Relaxed structures: Fd-3m Ge(100) on Fm-3m LaP(100)

5 cells of Ge(100) on 4 of LaP(100), with [031] along [011]; the film is strained by −4.4% and −4.4% in the plane and +3.9% along its normal. The learned potential PET-MAD placed the film on the substrate, for up to three pairs of terminations. DFT then relaxed up to 6 Å on each side of the interface, with the rest of the substrate held and the rest of the film rigid, and the same atoms of each slab alone.

The interface (Ge80H10La32P32), relaxed in r2SCAN+rVV10:
154
Lattice="8.5556 0 0 0 8.5556 0 0 0 60.48" pbc="T T F"
P 4.277 0.009 7.014
P 8.554 0.009 7.014
P 4.277 4.287 7.014
P 8.554 4.287 7.014
La 2.141 2.151 7.065
La 6.419 2.151 7.065
La 2.141 6.429 7.065
La 6.419 6.429 7.065
La 0.003 0.008 10.009
La 4.281 0.008 10.009
P 2.133 2.144 9.977
P 6.411 2.144 9.977
La 0.003 4.286 10.009
La 4.281 4.286 10.009
P 2.133 6.421 9.977
P 6.411 6.421 9.977
P 0 0 12.989
P 4.278 0 12.989
La 2.139 2.139 12.989
La 6.417 2.139 12.989
P 0 4.278 12.989
P 4.278 4.278 12.989
La 2.139 6.417 12.989
La 6.417 6.417 12.989
La 0 0 16.014
La 4.278 0 16.014
P 2.139 2.139 16.014
P 6.417 2.139 16.014
La 0 4.278 16.014
La 4.278 4.278 16.014
P 2.139 6.417 16.014
P 6.417 6.417 16.014
P 0 0 19.039
P 4.278 0 19.039
La 2.139 2.139 19.039
La 6.417 2.139 19.039
P 0 4.278 19.039
P 4.278 4.278 19.039
La 2.139 6.417 19.039
La 6.417 6.417 19.039
La 0 0 22.063
La 4.278 0 22.063
P 2.139 2.139 22.063
P 6.417 2.139 22.063
La 0 4.278 22.063
La 4.278 4.278 22.063
P 2.139 6.417 22.063
P 6.417 6.417 22.063
P 4.267 0.009 24.995
La 2.118 6.389 25.049
La 2.133 2.143 25.1
La 6.444 2.108 25.082
P 4.297 4.215 25.072
La 6.433 6.365 25.063
P 8.538 4.25 25.158
P 8.547 8.518 25.155
P 2.254 6.351 27.916
La 4.32 8.462 27.862
La 4.28 4.255 28.05
P 6.358 6.283 28.112
P 6.527 2.019 28.156
P 2.119 2.142 28.184
La 0.108 4.331 28.219
La 0.119 8.464 28.191
Ge 2.591 3.319 30.349
Ge 6.194 1.272 30.402
Ge 6.244 5.579 30.477
Ge 0.001 6.494 30.537
Ge 3.875 0.048 30.694
Ge 6.17 3.348 31.707
Ge 1.172 4.826 31.799
Ge 7.891 8.482 31.788
Ge 4.648 6.745 31.958
Ge 2.823 1.654 32.063
Ge 1.046 0.733 33.334
Ge 7.958 4.066 33.264
Ge 2.839 5.82 33.27
Ge 4.564 2.576 33.403
Ge 6.312 7.618 33.432
Ge 5.406 0.793 34.817
Ge 0.255 2.436 34.819
Ge 7.162 5.824 34.782
Ge 1.979 7.562 34.755
Ge 3.676 4.223 34.85
Ge 7.117 1.605 36.265
Ge 1.984 3.316 36.265
Ge 5.406 5.027 36.265
Ge 0.272 6.738 36.265
Ge 3.695 8.449 36.265
Ge 2.839 1.605 37.734
Ge 6.261 3.316 37.734
Ge 1.128 5.027 37.734
Ge 4.55 6.738 37.734
Ge 7.973 8.449 37.734
Ge 1.128 0.749 39.204
Ge 4.55 2.46 39.204
Ge 7.973 4.171 39.204
Ge 2.839 5.883 39.204
Ge 6.261 7.594 39.204
Ge 5.406 0.749 40.673
Ge 0.272 2.46 40.673
Ge 3.695 4.171 40.673
Ge 7.117 5.883 40.673
Ge 1.984 7.594 40.673
Ge 7.117 1.605 42.143
Ge 1.984 3.316 42.143
Ge 5.406 5.027 42.143
Ge 0.272 6.738 42.143
Ge 3.695 8.449 42.143
Ge 2.839 1.605 43.612
Ge 6.261 3.316 43.612
Ge 1.128 5.027 43.612
Ge 4.55 6.738 43.612
Ge 7.973 8.449 43.612
Ge 1.128 0.749 45.082
Ge 4.55 2.46 45.082
Ge 7.973 4.171 45.082
Ge 2.839 5.883 45.082
Ge 6.261 7.594 45.082
Ge 5.406 0.749 46.551
Ge 0.272 2.46 46.551
Ge 3.695 4.171 46.551
Ge 7.117 5.883 46.551
Ge 1.984 7.594 46.551
Ge 7.118 1.604 48.019
Ge 1.985 3.315 48.019
Ge 5.407 5.027 48.019
Ge 0.274 6.738 48.019
Ge 3.696 8.449 48.019
Ge 2.839 1.603 49.485
Ge 6.261 3.314 49.485
Ge 1.128 5.025 49.485
Ge 4.55 6.736 49.485
Ge 7.972 8.447 49.485
Ge 1.129 0.748 50.945
Ge 4.551 2.459 50.945
Ge 7.973 4.17 50.945
Ge 2.84 5.881 50.945
Ge 6.262 7.592 50.945
Ge 5.426 0.757 52.378
Ge 0.293 2.468 52.378
Ge 3.715 4.179 52.378
Ge 7.137 5.89 52.378
Ge 2.004 7.601 52.378
H 6.487 1.293 53.314
H 1.353 3.004 53.314
H 4.775 4.715 53.314
H 8.198 6.426 53.314
H 3.064 8.137 53.314
H 4.395 0.243 53.359
H 7.817 1.954 53.359
H 2.684 3.665 53.359
H 6.106 5.376 53.359
H 0.973 7.087 53.359

The strained slab of Fd-3m Ge(100) alone (Ge80H10), relaxed in r2SCAN+rVV10:
90
Lattice="8.5556 0 0 0 8.5556 0 0 0 38.4" pbc="T T F"
Ge 5.546 4.814 7.614
Ge 1.662 2.91 7.711
Ge 0.656 6.604 7.718
Ge 8.104 1.823 8.504
Ge 2.784 7.695 8.494
Ge 6.308 3.237 9.333
Ge 1.169 4.758 9.33
Ge 4.584 6.285 9.329
Ge 2.762 1.413 9.357
Ge 8.128 8.108 9.367
Ge 4.616 2.167 10.757
Ge 6.272 7.358 10.76
Ge 8.027 4.026 10.895
Ge 2.872 5.491 10.889
Ge 1.172 0.481 10.979
Ge 5.446 0.485 12.288
Ge 0.288 2.254 12.339
Ge 3.782 3.825 12.33
Ge 7.111 5.697 12.329
Ge 2.054 7.263 12.337
Ge 7.159 1.338 13.788
Ge 2.025 3.05 13.788
Ge 5.447 4.761 13.788
Ge 0.314 6.472 13.788
Ge 3.736 8.183 13.788
Ge 2.881 1.338 15.257
Ge 6.303 3.05 15.257
Ge 1.17 4.761 15.257
Ge 4.592 6.472 15.257
Ge 8.014 8.183 15.257
Ge 1.17 0.483 16.727
Ge 4.592 2.194 16.727
Ge 8.014 3.905 16.727
Ge 2.881 5.616 16.727
Ge 6.303 7.327 16.727
Ge 5.447 0.483 18.196
Ge 0.314 2.194 18.196
Ge 3.736 3.905 18.196
Ge 7.159 5.616 18.196
Ge 2.025 7.327 18.196
Ge 7.159 1.338 19.666
Ge 2.025 3.05 19.666
Ge 5.447 4.761 19.666
Ge 0.314 6.472 19.666
Ge 3.736 8.183 19.666
Ge 2.881 1.338 21.136
Ge 6.303 3.05 21.136
Ge 1.17 4.761 21.136
Ge 4.592 6.472 21.136
Ge 8.014 8.183 21.136
Ge 1.17 0.483 22.605
Ge 4.592 2.194 22.605
Ge 8.014 3.905 22.605
Ge 2.881 5.616 22.605
Ge 6.303 7.327 22.605
Ge 5.447 0.483 24.075
Ge 0.314 2.194 24.075
Ge 3.736 3.905 24.075
Ge 7.159 5.616 24.075
Ge 2.025 7.327 24.075
Ge 7.16 1.338 25.542
Ge 2.026 3.049 25.542
Ge 5.449 4.76 25.542
Ge 0.315 6.471 25.542
Ge 3.737 8.182 25.542
Ge 2.88 1.337 27.008
Ge 6.303 3.048 27.008
Ge 1.169 4.759 27.008
Ge 4.591 6.47 27.008
Ge 8.014 8.181 27.008
Ge 1.17 0.481 28.468
Ge 4.592 2.192 28.468
Ge 8.015 3.904 28.468
Ge 2.881 5.615 28.468
Ge 6.303 7.326 28.468
Ge 5.468 0.49 29.902
Ge 0.334 2.202 29.902
Ge 3.756 3.913 29.902
Ge 7.179 5.624 29.902
Ge 2.045 7.335 29.902
H 6.528 1.026 30.837
H 1.395 2.738 30.837
H 4.817 4.449 30.837
H 8.239 6.16 30.837
H 3.106 7.871 30.837
H 7.859 1.688 30.882
H 2.725 3.399 30.882
H 6.147 5.11 30.882
H 1.014 6.821 30.882
H 4.436 8.532 30.882
